Relaxed structures: Im-3m W(110) on C2/c LaNbO4(010)

8 cells of W(110) on 2 of LaNbO4(010), with [1-11] along [101]; the film is strained by +2.0% and +0.0% in the plane and −0.6% along its normal. The learned potential PET-MAD placed the film on the substrate, for up to three pairs of terminations. DFT then relaxed up to 6 Å on each side of the interface, with the rest of the substrate held and the rest of the film rigid, and the same atoms of each slab alone.

The interface (La16Nb16O64W48), relaxed in r2SCAN+rVV10:
144
Lattice="0.4083 5.5417 0 -10.3852 0 0 0 0 48" pbc="T T F"
O -7.452 1.091 6.535
O -2.26 1.091 6.535
O -5.12 4.471 6.536
O 0.072 4.471 6.536
La -8.885 2.777 7.417
La -3.693 2.777 7.417
Nb -6.493 0.007 7.645
Nb -1.3 0.007 7.645
O -5.245 1.27 8.44
O -0.052 1.27 8.44
O -7.325 4.278 8.438
O -2.132 4.278 8.438
O -7.922 1.338 9.249
O -2.729 1.338 9.249
O -9.841 4.208 9.25
O -4.649 4.208 9.25
Nb -9.087 0.003 10.008
Nb -3.895 0.003 10.008
La -6.285 2.775 10.336
La -1.093 2.775 10.336
O -10.272 0.822 11.177
O -5.08 0.822 11.177
O -7.498 4.721 11.179
O -2.306 4.721 11.179
O -7.706 1.942 12.217
O -2.514 1.942 12.217
O -10.06 3.599 12.217
O -4.867 3.599 12.217
La -6.491 0 13.084
La -1.298 0 13.084
Nb -8.883 2.771 13.384
Nb -3.69 2.771 13.384
O -10.018 1.461 14.201
O -4.825 1.461 14.201
O -7.748 4.08 14.201
O -2.556 4.08 14.201
O -7.421 1.461 14.942
O -2.229 1.461 14.942
O -5.152 4.08 14.942
O 0.041 4.08 14.942
Nb -6.287 2.771 15.759
Nb -1.094 2.771 15.759
La -9.087 0 16.06
La -3.894 0 16.06
O -5.11 1.942 16.926
O 0.083 1.942 16.926
O -7.464 3.599 16.926
O -2.271 3.599 16.926
O -7.668 0.829 17.951
O -2.475 0.829 17.951
O -4.906 4.713 17.951
O 0.287 4.713 17.951
La -8.883 2.771 18.817
La -3.69 2.771 18.817
Nb -6.491 0 19.118
Nb -1.298 0 19.118
O -5.356 1.31 19.935
O -0.164 1.31 19.935
O -7.217 4.232 19.935
O -2.025 4.232 19.935
O -7.952 1.31 20.675
O -2.76 1.31 20.675
O -9.813 4.232 20.675
O -4.621 4.232 20.675
Nb -9.087 0 21.493
Nb -3.894 0 21.493
La -6.287 2.771 21.793
La -1.094 2.771 21.793
O -10.264 0.829 22.659
O -5.071 0.829 22.659
O -7.502 4.713 22.659
O -2.309 4.713 22.659
O -7.731 1.936 23.697
O -2.531 1.943 23.67
O -10.033 3.606 23.696
O -4.846 3.598 23.669
La -1.28 0.022 24.541
La -6.098 5.52 24.541
Nb -8.882 2.771 24.889
Nb -3.689 2.771 24.859
O -4.926 1.491 25.638
O -2.449 4.05 25.639
O -10.121 1.554 25.727
O -7.639 3.987 25.726
O -7.536 1.376 26.383
O -2.364 1.506 26.364
O -5.011 4.034 26.361
O 0.161 4.164 26.38
Nb -6.255 2.697 27.057
Nb -1.119 2.844 27.059
La -3.483 5.541 27.483
La -8.676 5.54 27.619
O -5.271 1.777 28.379
O -0.125 2.022 28.417
O -7.243 3.525 28.416
O -2.099 3.767 28.382
W -5.165 1.104 30.392
W -10.145 2.39 30.411
W -7.601 3.164 30.412
W -2.196 4.452 30.392
W -7.773 0.407 30.646
W -2.468 1.624 30.591
W -4.894 3.929 30.593
W -9.973 5.147 30.646
W -3.884 0.006 32.702
W -1.246 0.697 32.681
W -8.959 1.417 32.711
W -6.325 2.096 32.688
W -3.68 2.777 32.654
W -1.035 3.459 32.688
W -8.786 4.138 32.711
W -6.114 4.857 32.682
W -7.753 0.353 34.917
W -5.102 1.046 34.895
W -2.46 1.74 34.909
W -10.204 2.428 34.916
W -7.542 3.127 34.916
W -4.9 3.814 34.909
W -2.258 4.509 34.894
W -9.992 5.201 34.917
W -3.884 0.006 37.128
W -1.237 0.699 37.128
W -8.975 1.392 37.128
W -6.327 2.084 37.128
W -3.68 2.777 37.128
W -1.033 3.47 37.128
W -8.77 4.163 37.128
W -6.123 4.855 37.128
W -7.751 0.351 39.342
W -5.103 1.044 39.342
W -2.456 1.737 39.342
W -10.194 2.43 39.342
W -7.546 3.122 39.342
W -4.899 3.815 39.342
W -2.252 4.508 39.342
W -9.99 5.201 39.342
W -3.879 0.001 41.475
W -1.232 0.694 41.475
W -8.97 1.386 41.475
W -6.323 2.079 41.475
W -3.675 2.772 41.475
W -1.028 3.464 41.475
W -8.766 4.157 41.475
W -6.119 4.85 41.475

The strained slab of Im-3m W(110) alone (W48), relaxed in r2SCAN+rVV10:
48
Lattice="0.4083 5.5417 0 -10.3852 0 0 0 0 24" pbc="T T F"
W -7.75 0.354 6.53
W -5.103 1.046 6.53
W -2.455 1.739 6.531
W -10.193 2.432 6.53
W -7.546 3.124 6.53
W -4.898 3.817 6.531
W -2.251 4.51 6.53
W -9.989 5.202 6.531
W -3.882 0.007 8.668
W -1.235 0.7 8.668
W -8.972 1.393 8.668
W -6.325 2.086 8.668
W -3.678 2.778 8.668
W -1.031 3.471 8.668
W -8.768 4.164 8.668
W -6.121 4.856 8.668
W -7.751 0.354 10.895
W -5.104 1.047 10.895
W -2.457 1.74 10.895
W -10.195 2.432 10.895
W -7.547 3.125 10.895
W -4.9 3.818 10.895
W -2.253 4.51 10.895
W -9.991 5.203 10.895
W -3.883 0.008 13.112
W -1.236 0.701 13.112
W -8.973 1.393 13.112
W -6.326 2.086 13.112
W -3.679 2.779 13.112
W -1.032 3.471 13.112
W -8.769 4.164 13.112
W -6.122 4.857 13.112
W -7.75 0.353 15.326
W -5.102 1.046 15.326
W -2.455 1.739 15.326
W -10.193 2.431 15.326
W -7.545 3.124 15.326
W -4.898 3.817 15.326
W -2.251 4.509 15.326
W -9.989 5.202 15.326
W -3.878 0.002 17.46
W -1.231 0.695 17.46
W -8.969 1.388 17.46
W -6.322 2.08 17.46
W -3.674 2.773 17.46
W -1.027 3.466 17.46
W -8.765 4.159 17.46
W -6.117 4.851 17.46
